Relaxed structures from a DFT study of these cases:
- Mo(CO)6 adsorbed on a full inhibitor layer of butylphosphonic acid (bound by BuPO3H2 + OH* → PC4H10O3* + H2O; 3.4 per nm²) on amorphous SiO2 with 4.1 OH per nm²
- the reaction [C4H10O3P]* + Mo(CO)6 → [C4H10O3P]Mo(CO)5* + CO at a full inhibitor layer of butylphosphonic acid (bound by BuPO3H2 + OH* → PC4H10O3* + H2O; 3.4 per nm²) on amorphous SiO2 with 4.1 OH per nm²
- the reaction Mo(CO)6 → Mo(CO)5* + CO at a full inhibitor layer of butylphosphonic acid (bound by BuPO3H2 + OH* → PC4H10O3* + H2O; 3.4 per nm²) on amorphous SiO2 with 4.1 OH per nm²
- Mo(CO)6 adsorbed on a full inhibitor layer of butylphosphonic acid (bound by BuPO3H2 + OH* → PC4H10O3* + H2O; 3.4 per nm²), less one molecule per cell, on amorphous SiO2 with 4.1 OH per nm²
- the reaction [C4H10O3P]* + Mo(CO)6 → [C4H10O3P]Mo(CO)5* + CO at a full inhibitor layer of butylphosphonic acid (bound by BuPO3H2 + OH* → PC4H10O3* + H2O; 3.4 per nm²), less one molecule per cell, on amorphous SiO2 with 4.1 OH per nm²
- the reaction Mo(CO)6 → Mo(CO)5* + CO at a full inhibitor layer of butylphosphonic acid (bound by BuPO3H2 + OH* → PC4H10O3* + H2O; 3.4 per nm²), less one molecule per cell, on amorphous SiO2 with 4.1 OH per nm²

They can include metastable forms and reference structures, such as a clean host or a free molecule. Learned potentials proposed many of the starting structures, and made any amorphous part.

A slab (C22H48MoO74P4Si29), relaxed in r2SCAN+rVV10 with the first 34 atoms held:
178
Lattice="12.0481 0 0 -0.1842 12.0409 0 0 0 32.5" pbc="T T F"
H 6.495 8.504 6
H 1.397 2.37 6.221
H 5.891 4.253 6.189
H 11.44 11.547 6.236
O 0.269 11.591 6.618
O 0.771 2.226 6.933
O 8.161 3.645 7.092
H 10.633 4.226 7.212
Si 6.606 3.958 7.436
Si 6.571 8.685 7.449
Si 0.771 0.764 7.654
O 7.192 10.182 7.744
H 2.94 4.14 7.884
Si 9.444 3.98 8.027
O 5.941 2.668 8.148
O 7.549 7.546 8.092
O 5.076 8.57 8.086
O 2.237 0.405 8.21
O 6.488 5.182 8.481
O 9.145 0.083 8.704
O 11.695 0.874 8.784
O 9.067 5.368 8.81
O 3.884 10.753 8.875
O 9.703 2.679 8.951
Si 7.654 6.183 8.968
Si 7.948 10.878 9.001
Si 3.326 0.06 9.347
Si 10.2 1.178 9.301
Si 4.285 9.267 9.312
O 8.806 9.659 9.647
O 2.968 8.441 9.835
O 6.863 11.426 10.101
O 5.329 9.28 10.562
O 2.308 11.819 10.685
Si 3.005 4.299 9.329
O 3.007 5.894 9.463
O 4.471 1.164 9.66
Si 5.355 2.519 9.661
O 4.374 3.748 9.987
O 1.794 3.599 10.148
O 7.318 6.459 10.521
Si 2.857 7.023 10.577
O 6.522 2.637 10.796
O 10.332 1.099 10.903
Si 9.194 9.477 11.214
O 1.417 6.803 11.291
O 11.717 3.288 11.534
O 10.679 10.019 11.462
O 4.143 7.03 11.577
Si 1.286 3.319 11.664
O 9.012 7.971 11.743
Si 7.089 11.478 11.711
O 9.025 3.163 11.794
Si 10.451 2.367 11.918
Si 4.98 8.393 11.918
Si 7.587 2.435 11.996
Si 7.678 7.07 11.968
Si 2.009 0.295 12.134
O 7.919 0.862 12.062
O 8.18 10.365 12.105
O 1.948 1.927 12.207
O 0.328 11.806 12.35
O 6.414 7.947 12.523
O 1.684 4.576 12.638
Si 1.171 6.121 12.745
O 5.858 11.28 12.738
Si 11.432 10.585 12.769
O 3.98 9.244 12.865
O 8.027 5.923 13.032
O 11.691 6.163 13.311
O 0.249 9.324 13.283
O 2.761 11.627 13.254
O 10.784 1.8 13.383
O 7.028 2.774 13.498
O 1.933 7.166 13.75
Si 3.363 10.285 13.948
O 10.378 11.207 13.86
H 5.727 4.219 13.98
O 5.307 5.063 14.22
Si 1.132 8.472 14.341
Si 10.323 0.685 14.438
Si 5.948 11.264 14.399
Si 8.531 5.647 14.544
H 7.979 10.304 14.532
O 9.138 4.167 14.61
O 8.774 0.982 14.76
Si 7.404 1.842 14.815
H 4.507 7.424 14.753
O 6.23 0.747 14.902
Si 11.294 6.491 14.869
O 2.247 9.518 14.857
O 7.106 10.28 14.934
O 4.544 10.7 14.948
O 9.701 6.706 14.986
O 0.041 7.837 15.37
H 9.52 3.936 15.518
O 7.272 5.923 15.562
P 5.713 5.616 15.652
O 11.247 0.859 15.757
O 11.861 5.252 15.759
C 4.865 7.194 15.759
H 5.591 7.967 16.028
O 7.36 2.766 16.146
H 11.44 10.145 16.549
H 3.092 6.259 16.582
H 3.06 8.019 16.566
O 5.386 4.719 16.778
C 3.699 7.154 16.759
H 0.901 11.042 16.76
O 10.135 3.798 16.916
P 11.441 4.492 17.097
C -0.07 10.826 17.215
P 11.214 0.3 17.255
H 5.169 3.186 17.41
O 0.587 3.557 17.395
O 9.589 11.831 17.513
P 7.04 2.285 17.638
H 8.941 0.378 17.659
O 5.48 2.305 17.749
H 0.273 2.623 17.712
O 7.577 0.92 17.885
O 9.203 8.708 17.887
H 10.498 6.381 18.135
O 11.75 1.336 18.173
H 0.211 6.431 18.183
C 4.14 7.197 18.216
H 7.604 4.502 18.283
C 11.393 5.78 18.337
O 5.287 10.793 18.277
H 4.877 6.414 18.402
H 4.636 8.156 18.402
H 0.235 9.118 18.489
C 0.114 10.201 18.608
C 7.721 3.514 18.734
H 8.791 3.302 18.784
C 8.637 9.152 18.775
H 2.225 10.53 18.826
H 2.509 6.041 19.04
H 2.197 7.782 18.979
C 6.103 10.493 19.012
C 2.965 7.027 19.168
H 11.249 10.335 19.2
C 1.304 10.772 19.371
H 1.231 11.863 19.385
C 11.38 5.242 19.767
H 10.612 4.467 19.87
H 0.289 4.754 19.973
C 7.069 3.448 20.119
H 6.073 3.898 20.075
H 3.274 7.119 20.21
H 6.922 2.405 20.422
Mo 7.542 9.869 20.367
C 8.483 11.709 20.367
O 9.203 0.668 20.483
H 10.132 6.771 20.611
H 11.841 7.16 20.624
C 6.653 8.042 20.577
H 8.14 5.169 20.831
C 11.127 6.344 20.788
O 6.171 7.02 20.76
H 1.454 9.149 20.809
C 1.382 10.239 20.794
H 8.878 3.632 21.247
C 7.917 4.151 21.171
H 2.25 10.637 21.323
H 0.491 10.517 21.363
C 8.982 9.292 21.698
C 6.358 10.55 21.893
C 11.233 5.844 22.221
H 10.523 5.036 22.407
H 0.186 5.455 22.421
O 9.792 8.999 22.45
C 7.243 4.197 22.534
H 6.289 4.724 22.479
O 5.676 10.924 22.73
H 7.045 3.188 22.905
H 11.033 6.64 22.938
H 7.866 4.707 23.271

A slab (C22H48MoO74P4Si29), relaxed in r2SCAN+rVV10 with the first 34 atoms held:
178
Lattice="12.0481 0 0 -0.1842 12.0409 0 0 0 32.5" pbc="T T F"
H 6.495 8.504 6
H 1.397 2.37 6.221
H 5.891 4.253 6.189
H 11.44 11.547 6.236
O 0.269 11.591 6.618
O 0.771 2.226 6.933
O 8.161 3.645 7.092
H 10.633 4.226 7.212
Si 6.606 3.958 7.436
Si 6.571 8.685 7.449
Si 0.771 0.764 7.654
O 7.192 10.182 7.744
H 2.94 4.14 7.884
Si 9.444 3.98 8.027
O 5.941 2.668 8.148
O 7.549 7.546 8.092
O 5.076 8.57 8.086
O 2.237 0.405 8.21
O 6.488 5.182 8.481
O 9.145 0.083 8.704
O 11.695 0.874 8.784
O 9.067 5.368 8.81
O 3.884 10.753 8.875
O 9.703 2.679 8.951
Si 7.654 6.183 8.968
Si 7.948 10.878 9.001
Si 3.326 0.06 9.347
Si 10.2 1.178 9.301
Si 4.285 9.267 9.312
O 8.806 9.659 9.647
O 2.968 8.441 9.835
O 6.863 11.426 10.101
O 5.329 9.28 10.562
O 2.308 11.819 10.685
Si 3.008 4.307 9.337
O 3.006 5.901 9.493
O 4.471 1.164 9.66
Si 5.36 2.516 9.664
O 4.376 3.745 9.988
O 1.793 3.628 10.17
O 7.32 6.459 10.519
Si 2.853 7.035 10.603
O 6.535 2.621 10.791
O 10.349 1.1 10.902
Si 9.194 9.471 11.211
O 1.421 6.817 11.341
O 10.684 10.011 11.423
O 11.732 3.279 11.581
O 4.139 7.045 11.606
Si 1.298 3.336 11.688
O 9.024 7.963 11.747
Si 7.103 11.5 11.703
O 9.048 3.172 11.778
Si 10.458 2.356 11.933
Si 4.993 8.405 11.931
O 7.97 0.866 12.047
Si 7.61 2.441 11.992
Si 7.685 7.065 11.964
Si 2.009 0.316 12.125
O 8.166 10.354 12.102
O 1.986 1.949 12.209
O 0.305 11.88 12.31
O 6.443 7.975 12.505
O 1.678 4.592 12.68
Si 11.453 10.615 12.704
O 5.852 11.362 12.718
Si 1.152 6.136 12.796
O 4.009 9.275 12.874
O 7.997 5.896 13.02
O 0.386 9.409 13.154
O 2.741 11.635 13.25
O 10.748 1.779 13.408
O 11.682 6.173 13.382
O 7.082 2.784 13.487
O 1.924 7.177 13.809
O 10.351 11.183 13.774
Si 3.378 10.311 13.949
H 7.875 10.198 14.223
H 3.434 2.528 14.329
Si 1.145 8.552 14.3
Si 10.267 0.622 14.418
Si 5.951 11.338 14.374
Si 8.539 5.675 14.527
O 9.273 4.244 14.615
O 8.755 1.013 14.815
Si 7.39 1.9 14.829
H 4.171 6.377 14.806
O 5.064 6.745 14.815
O 7.159 10.376 14.843
O 6.222 0.797 14.948
Si 11.224 6.658 14.894
O 9.622 6.84 14.894
O 2.285 9.534 14.878
O 4.555 10.768 14.937
H 1.128 2.263 15.252
O -0.047 8.046 15.266
C 3.25 2.615 15.401
H 9.739 3.923 15.407
O 7.272 5.805 15.539
H 2.07 0.815 15.571
H 3.179 3.68 15.644
O 11.172 0.592 15.769
C 1.984 1.88 15.819
H 4.119 2.217 15.928
O 11.744 5.536 15.962
O 7.328 2.908 16.097
P 5.904 6.339 16.108
H 6.877 8.471 16.173
H 4.41 8.809 16.705
O 10.614 2.81 16.814
O 5.198 5.34 16.941
C 6.341 7.865 16.912
H 1.869 7.114 16.974
P 11.028 1.4 17.129
H 6.205 10.525 17.245
C 1.731 2.039 17.315
H 2.193 5.425 17.361
O 9.362 9.495 17.358
H 1.559 3.095 17.539
P 11.94 5.925 17.53
C 5.163 8.656 17.485
H 5.367 3.821 17.623
H 3.768 11.072 17.629
P 7.184 2.717 17.675
H 11.291 3.854 17.695
C 1.639 6.312 17.682
H 7.066 7.607 17.691
H 0.798 0.143 17.872
C 0.578 1.216 17.904
H 2.639 1.756 17.857
H 9.064 4.141 17.933
O 10.999 6.987 17.918
O 10.036 0.621 18.025
H 9.047 0.933 18.035
O 5.664 2.936 17.975
C 5.616 10.016 18.013
O 7.634 1.363 18.092
H 7.528 4.994 18.05
O 11.769 4.551 18.254
H 4.684 8.083 18.285
C 8.069 4.104 18.379
C 9.327 9.39 18.492
C 4.466 10.909 18.455
H 2.228 8.827 18.649
H 4.837 11.882 18.78
H 6.304 9.86 18.85
H 0.433 1.468 18.959
C 2.048 6.738 19.098
H 3.125 6.576 19.206
H 0.651 8.368 19.255
H 3.911 10.462 19.284
C 1.724 8.199 19.393
H 1.568 6.092 19.84
C 8.166 4.078 19.911
H 10.184 3.364 20.013
H 8.972 2.093 20.139
H 8.423 5.091 20.238
H 7.186 3.856 20.347
O 6.658 7.428 20.392
C 9.213 3.111 20.453
C 7.585 8.098 20.466
Mo 9.236 9.303 20.566
C 10.88 10.533 20.582
C 8.024 10.958 20.65
O 11.782 11.234 20.564
C 10.414 7.615 20.71
C 2.156 8.606 20.793
O 7.34 11.863 20.778
O 11.031 6.68 20.922
H 3.227 8.433 20.938
H 1.961 9.662 20.984
H 1.626 8.024 21.551
C 9.307 3.173 21.971
H 10.073 2.494 22.349
H 9.561 4.181 22.308
H 8.357 2.895 22.433
C 9.177 9.274 22.607
O 9.157 9.249 23.749

A slab (C16H48O68P4Si29), relaxed in r2SCAN+rVV10 with the first 34 atoms held:
165
Lattice="12.0481 0 0 -0.1842 12.0409 0 0 0 30" pbc="T T F"
H 6.495 8.504 6
H 1.397 2.37 6.221
H 5.891 4.253 6.189
H 11.44 11.547 6.236
O 0.269 11.591 6.618
O 0.771 2.226 6.933
O 8.161 3.645 7.092
H 10.633 4.226 7.212
Si 6.606 3.958 7.436
Si 6.571 8.685 7.449
Si 0.771 0.764 7.654
O 7.192 10.182 7.744
H 2.94 4.14 7.884
Si 9.444 3.98 8.027
O 5.941 2.668 8.148
O 7.549 7.546 8.092
O 5.076 8.57 8.086
O 2.237 0.405 8.21
O 6.488 5.182 8.481
O 9.145 0.083 8.704
O 11.695 0.874 8.784
O 9.067 5.368 8.81
O 3.884 10.753 8.875
O 9.703 2.679 8.951
Si 7.654 6.183 8.968
Si 7.948 10.878 9.001
Si 3.326 0.06 9.346
Si 10.2 1.178 9.301
Si 4.285 9.267 9.312
O 8.806 9.659 9.647
O 2.968 8.441 9.835
O 6.863 11.426 10.101
O 5.329 9.28 10.562
O 2.308 11.819 10.685
Si 3.007 4.308 9.337
O 2.997 5.901 9.497
O 4.47 1.165 9.66
Si 5.36 2.517 9.664
O 4.377 3.747 9.987
O 1.794 3.623 10.17
O 7.322 6.457 10.52
Si 2.85 7.036 10.607
O 6.533 2.622 10.792
O 10.349 1.103 10.901
Si 9.195 9.47 11.21
O 1.421 6.82 11.352
O 10.687 10.008 11.423
O 11.732 3.284 11.578
O 4.14 7.046 11.606
Si 1.299 3.336 11.688
O 9.024 7.963 11.748
Si 7.103 11.501 11.702
O 9.046 3.174 11.775
Si 10.458 2.361 11.929
Si 4.993 8.406 11.931
O 7.969 0.867 12.046
Si 7.609 2.442 11.993
Si 7.685 7.064 11.965
Si 2.01 0.315 12.126
O 8.166 10.355 12.102
O 1.983 1.948 12.21
O 0.308 11.874 12.312
O 6.443 7.975 12.505
O 1.685 4.591 12.679
Si 11.454 10.611 12.706
O 5.853 11.36 12.717
Si 1.16 6.134 12.808
O 4.009 9.276 12.873
O 7.997 5.9 13.027
O 0.379 9.403 13.163
O 2.747 11.637 13.251
O 10.748 1.782 13.402
O 11.695 6.161 13.408
O 7.081 2.784 13.488
O 1.931 7.179 13.817
O 10.349 11.184 13.771
Si 3.381 10.312 13.951
H 7.854 10.176 14.182
H 3.439 2.507 14.344
Si 1.148 8.552 14.308
Si 10.268 0.625 14.411
Si 5.955 11.335 14.373
Si 8.544 5.682 14.534
O 9.271 4.249 14.624
O 8.757 1.017 14.812
Si 7.391 1.899 14.829
O 7.17 10.376 14.831
O 6.225 0.794 14.947
H 4.186 6.445 14.861
Si 11.23 6.657 14.915
O 5.08 6.81 14.867
O 9.628 6.848 14.895
O 2.286 9.54 14.88
O 4.56 10.764 14.939
H 1.128 2.25 15.254
O -0.039 8.046 15.28
C 3.249 2.602 15.414
H 9.739 3.924 15.415
O 7.28 5.818 15.549
H 2.068 0.803 15.586
H 3.174 3.669 15.648
O 11.177 0.602 15.757
C 1.98 1.869 15.829
H 4.114 2.209 15.95
O 11.724 5.551 16.007
O 7.325 2.902 16.101
P 5.932 6.374 16.143
H 6.931 8.493 16.218
H 4.477 8.847 16.747
O 10.607 2.822 16.8
O 5.218 5.379 16.974
H 1.859 7.109 17.004
C 6.399 7.887 16.958
P 11.011 1.408 17.116
C 1.717 2.036 17.323
H 6.264 10.553 17.316
H 2.182 5.416 17.382
H 1.548 3.093 17.541
C 5.223 8.682 17.532
H 5.362 3.846 17.621
P 11.931 5.926 17.582
P 7.164 2.714 17.678
H 11.294 3.851 17.703
C 1.636 6.304 17.713
H 7.127 7.626 17.734
H 3.82 11.074 17.668
H 0.767 0.147 17.88
C 0.554 1.221 17.908
H 2.62 1.751 17.872
O 10.011 0.626 17.992
H 9.025 0.93 18.021
O 5.643 2.952 17.965
H 9.061 4.105 17.962
H 7.541 4.987 18.042
O 10.999 6.976 18.01
O 7.597 1.359 18.106
C 5.674 10.036 18.078
O 11.771 4.533 18.278
H 4.73 8.104 18.32
C 8.057 4.09 18.388
C 4.509 10.919 18.504
H 2.209 8.819 18.674
H 4.865 11.897 18.832
H 6.356 9.88 18.921
H 0.402 1.483 18.959
C 2.066 6.73 19.122
H 3.147 6.578 19.209
H 0.647 8.332 19.305
H 3.946 10.467 19.324
C 1.723 8.184 19.426
C 8.123 4.069 19.922
H 1.607 6.073 19.869
H 10.127 3.325 20.04
H 8.9 2.074 20.184
H 8.379 5.081 20.25
H 7.133 3.851 20.338
C 9.152 3.094 20.484
C 2.164 8.604 20.819
H 3.24 8.461 20.956
H 1.942 9.656 21.007
H 1.653 8.017 21.585
C 9.245 3.179 22.001
H 9.512 4.189 22.323
H 9.999 2.494 22.391
H 8.291 2.924 22.467

A slab (C16H48O68P4Si29), relaxed in r2SCAN+rVV10 with the first 34 atoms held:
165
Lattice="12.0481 0 0 -0.1842 12.0409 0 0 0 30" pbc="T T F"
H 6.495 8.504 6
H 1.397 2.37 6.221
H 5.891 4.253 6.189
H 11.44 11.547 6.236
O 0.269 11.591 6.618
O 0.771 2.226 6.933
O 8.161 3.645 7.092
H 10.633 4.226 7.212
Si 6.606 3.958 7.436
Si 6.571 8.685 7.449
Si 0.771 0.764 7.654
O 7.192 10.182 7.744
H 2.94 4.14 7.884
Si 9.444 3.98 8.027
O 5.941 2.668 8.148
O 7.549 7.546 8.092
O 5.076 8.57 8.086
O 2.237 0.405 8.21
O 6.488 5.182 8.481
O 9.145 0.083 8.704
O 11.695 0.874 8.784
O 9.067 5.368 8.81
O 3.884 10.753 8.875
O 9.703 2.679 8.951
Si 7.654 6.183 8.968
Si 7.948 10.878 9.001
Si 3.326 0.06 9.346
Si 10.2 1.178 9.301
Si 4.285 9.267 9.312
O 8.806 9.659 9.647
O 2.968 8.441 9.835
O 6.863 11.426 10.101
O 5.329 9.28 10.562
O 2.308 11.819 10.685
Si 3.007 4.308 9.337
O 3 5.901 9.499
O 4.47 1.165 9.66
Si 5.36 2.517 9.664
O 4.377 3.747 9.987
O 1.794 3.626 10.171
O 7.318 6.461 10.518
Si 2.85 7.037 10.608
O 6.534 2.622 10.793
O 10.35 1.101 10.901
Si 9.196 9.472 11.21
O 1.42 6.821 11.352
O 10.687 10.013 11.422
O 11.733 3.281 11.58
O 4.138 7.047 11.609
Si 1.3 3.337 11.689
O 9.026 7.964 11.745
Si 7.103 11.5 11.703
O 9.048 3.172 11.776
Si 10.459 2.358 11.93
Si 4.994 8.406 11.932
O 7.969 0.867 12.046
Si 7.61 2.442 11.992
Si 7.687 7.066 11.961
Si 2.013 0.317 12.127
O 8.167 10.354 12.103
O 1.988 1.949 12.209
O 0.308 11.881 12.312
O 6.445 7.974 12.505
O 1.681 4.592 12.682
Si 11.457 10.616 12.703
O 5.855 11.359 12.721
Si 1.156 6.135 12.807
O 4.012 9.277 12.875
O 8.005 5.896 13.014
O 0.389 9.409 13.152
O 2.748 11.637 13.25
O 10.75 1.781 13.404
O 11.69 6.164 13.407
O 7.084 2.784 13.488
O 1.928 7.18 13.816
O 10.354 11.184 13.773
Si 3.383 10.313 13.952
H 7.855 10.177 14.193
H 3.496 2.478 14.306
Si 1.148 8.556 14.302
Si 10.271 0.624 14.414
Si 5.955 11.336 14.378
Si 8.547 5.68 14.521
O 9.283 4.252 14.613
O 8.76 1.017 14.815
Si 7.393 1.9 14.83
O 7.172 10.382 14.842
O 6.226 0.796 14.949
H 4.191 6.443 14.852
Si 11.223 6.669 14.91
O 5.075 6.832 14.874
O 9.619 6.855 14.89
O 2.286 9.54 14.879
O 4.56 10.765 14.943
H 1.173 2.173 15.195
O -0.047 8.059 15.269
C 3.271 2.635 15.362
H 9.762 3.931 15.399
H 3.131 3.71 15.518
O 7.272 5.806 15.523
H 2.176 0.791 15.608
O 11.18 0.597 15.762
C 2.033 1.861 15.797
H 4.143 2.33 15.943
O 11.708 5.57 16.012
O 7.328 2.907 16.096
P 5.939 6.376 16.134
H 6.93 8.504 16.212
O 10.657 2.845 16.762
H 1.916 7.067 16.928
H 4.482 8.782 16.854
O 5.223 5.383 16.967
C 6.432 7.873 16.956
P 11.047 1.434 17.105
C 1.744 2.084 17.278
H 2.191 5.357 17.252
H 1.539 3.143 17.449
H 6.105 10.6 17.36
H 5.4 3.878 17.637
P -0.073 5.95 17.576
C 1.699 6.256 17.632
C 5.267 8.63 17.6
P 7.196 2.737 17.678
H 11.326 3.883 17.691
H 7.191 7.591 17.693
H 0.824 0.187 17.859
C 0.599 1.258 17.88
H 2.648 1.853 17.85
H 9.126 4.075 17.921
H 7.64 5.014 17.948
O 10.057 0.685 18.022
H 9.065 0.976 18.041
O 5.685 2.988 17.992
O 11.106 7.04 18.032
O 7.634 1.385 18.111
C 5.688 9.987 18.164
C 8.121 4.117 18.343
O 11.773 4.567 18.284
H 4.835 8.017 18.398
H 4.789 10.508 18.509
H 2.37 8.724 18.602
H 0.453 1.527 18.93
H 3.307 6.437 19.029
C 2.23 6.627 19.021
H 7.639 9.456 18.979
C 6.696 9.902 19.302
C 1.963 8.081 19.392
H 0.885 8.26 19.406
H 6.926 10.898 19.68
H 1.798 5.963 19.778
C 8.185 4.178 19.873
H 10.087 3.203 20.03
H 8.552 5.174 20.138
H 6.307 9.303 20.129
H 8.722 2.131 20.291
H 7.178 4.096 20.295
C 9.101 3.133 20.502
H 3.67 8.311 20.711
C 2.587 8.457 20.728
H 2.397 9.502 20.978
H 2.184 7.844 21.536
C 9.239 3.331 22.004
H 9.659 4.313 22.233
H 9.89 2.577 22.447
H 8.268 3.263 22.5

A slab (C22H48MoO74P4Si29), relaxed in r2SCAN+rVV10 with the first 34 atoms held:
178
Lattice="12.0481 0 0 -0.1842 12.0409 0 0 0 32.5" pbc="T T F"
H 6.495 8.504 6
H 1.397 2.37 6.221
H 5.891 4.253 6.189
H 11.44 11.547 6.236
O 0.269 11.591 6.618
O 0.771 2.226 6.933
O 8.161 3.645 7.092
H 10.633 4.226 7.212
Si 6.606 3.958 7.436
Si 6.571 8.685 7.449
Si 0.771 0.764 7.654
O 7.192 10.182 7.744
H 2.94 4.14 7.884
Si 9.444 3.98 8.027
O 5.941 2.668 8.148
O 7.549 7.546 8.092
O 5.076 8.57 8.086
O 2.237 0.405 8.21
O 6.488 5.182 8.481
O 9.145 0.083 8.704
O 11.695 0.874 8.784
O 9.067 5.368 8.81
O 3.884 10.753 8.875
O 9.703 2.679 8.951
Si 7.654 6.183 8.968
Si 7.948 10.878 9.001
Si 3.326 0.06 9.347
Si 10.2 1.178 9.301
Si 4.285 9.267 9.312
O 8.806 9.659 9.647
O 2.968 8.441 9.835
O 6.863 11.426 10.101
O 5.329 9.28 10.562
O 2.308 11.819 10.685
Si 2.994 4.297 9.334
O 2.967 5.891 9.488
O 4.468 1.167 9.66
Si 5.352 2.522 9.658
O 4.371 3.752 9.982
O 1.789 3.584 10.153
O 7.368 6.419 10.545
Si 2.837 7.031 10.593
O 6.538 2.639 10.766
O 10.354 1.113 10.905
Si 9.197 9.485 11.214
O 1.399 6.836 11.329
O 10.682 10.036 11.447
O 11.734 3.292 11.586
O 4.135 7.029 11.582
Si 1.304 3.33 11.683
O 9.044 7.973 11.744
Si 7.108 11.498 11.708
O 9.044 3.188 11.775
Si 10.456 2.375 11.93
Si 4.993 8.382 11.913
O 7.959 0.88 12.026
Si 7.604 2.452 11.966
Si 7.72 7.063 11.982
Si 2.006 0.312 12.124
O 8.17 10.362 12.098
O 1.974 1.94 12.219
O 0.317 11.848 12.347
O 6.443 7.946 12.481
O 1.707 4.607 12.626
O 5.871 11.356 12.744
Si 1.187 6.138 12.788
Si 11.421 10.624 12.752
O 4.022 9.254 12.865
O 8.075 5.984 13.13
O 2.762 11.612 13.21
O 0.252 9.371 13.281
O 10.728 1.815 13.417
O 7.044 2.808 13.446
O 11.739 6.157 13.46
O 1.936 7.22 13.761
O 10.34 11.235 13.816
Si 3.381 10.299 13.922
Si 1.167 8.542 14.326
Si 10.22 0.677 14.428
Si 5.918 11.344 14.396
Si 8.605 5.717 14.634
O 9.265 4.259 14.724
O 8.675 1.017 14.757
H 3.531 1.288 14.802
Si 7.332 1.934 14.79
O 6.195 0.805 14.945
O 2.282 9.555 14.858
O 6.995 10.254 14.933
O 4.533 10.745 14.933
Si 11.353 6.583 14.994
H 6.164 8.54 15.044
O 9.76 6.803 15.068
O 5.618 7.731 15.147
H 7.918 10.456 15.114
O 0.076 7.99 15.423
H 1.207 1.717 15.463
H 9.681 3.89 15.54
O 7.361 5.95 15.673
O 1.879 4.042 15.753
H 1.561 0.042 15.872
O 10.986 0.691 15.853
C 3.28 1.372 15.857
O 7.268 2.959 16.046
C 1.811 1.081 16.112
O 11.9 5.548 16.111
H 3.505 2.391 16.16
P 6.12 6.735 16.256
H 3.924 0.696 16.422
O 9.294 10.276 16.437
H 3.128 6.223 16.504
P 1.302 5.079 16.609
O 5.027 5.803 16.639
O 2.173 6.417 16.629
C 10.274 9.814 16.822
O 10.44 2.954 16.869
P 10.717 1.527 17.186
H 5.181 4.157 17.245
H 7.655 8.265 17.179
H 5.342 9.355 17.255
C 1.502 1.409 17.571
P 6.848 2.815 17.575
O 5.346 3.256 17.63
C 6.768 7.755 17.574
C 1.426 10.059 17.568
H 1.703 2.467 17.682
Mo 11.804 8.838 17.735
O 2.453 10.547 17.672
H 7.761 4.982 17.945
O 9.594 0.78 17.971
H 8.622 1.065 17.962
C 0.117 1.088 18.136
O 7.076 1.431 18.06
C 10.513 7.348 18.147
C 5.75 8.778 18.091
H 2.236 0.902 18.207
H 12.042 0.008 18.272
C 1.021 4.694 18.333
H 0.353 3.831 18.37
O 9.828 6.477 18.45
H 7.115 7.101 18.38
H 8.829 3.711 18.489
H 2.97 3.758 18.503
C 7.784 4.034 18.483
H 4.903 8.254 18.548
H 7.216 10.257 18.621
H 0.469 5.522 18.782
H 4.995 11.375 18.79
C 1.107 7.927 18.965
H -0.009 1.527 19.132
C 2.34 4.448 19.072
H 2.898 5.386 19.137
C 6.376 9.738 19.098
C 11.228 9.729 19.362
C 5.373 10.762 19.61
H 6.2 4.571 19.847
O 1.828 7.568 19.78
C 7.221 4.179 19.902
H 6.796 9.166 19.934
H 4.522 10.269 20.087
H 8.137 6.078 20.348
O 10.859 10.263 20.316
H 5.833 11.435 20.334
H 1.54 2.957 20.391
H 7.142 3.189 20.364
C 2.124 3.881 20.469
H 4.048 2.896 20.599
H 9.086 4.696 20.839
C 8.062 5.082 20.795
C 1.805 11.438 20.788
H 1.52 4.581 21.056
C 3.439 3.595 21.179
O 1.955 0.392 21.315
H 4.02 4.512 21.307
H 3.276 3.161 22.167
C 7.482 5.192 22.198
H 6.475 5.614 22.172
H 7.414 4.21 22.672
H 8.095 5.831 22.835
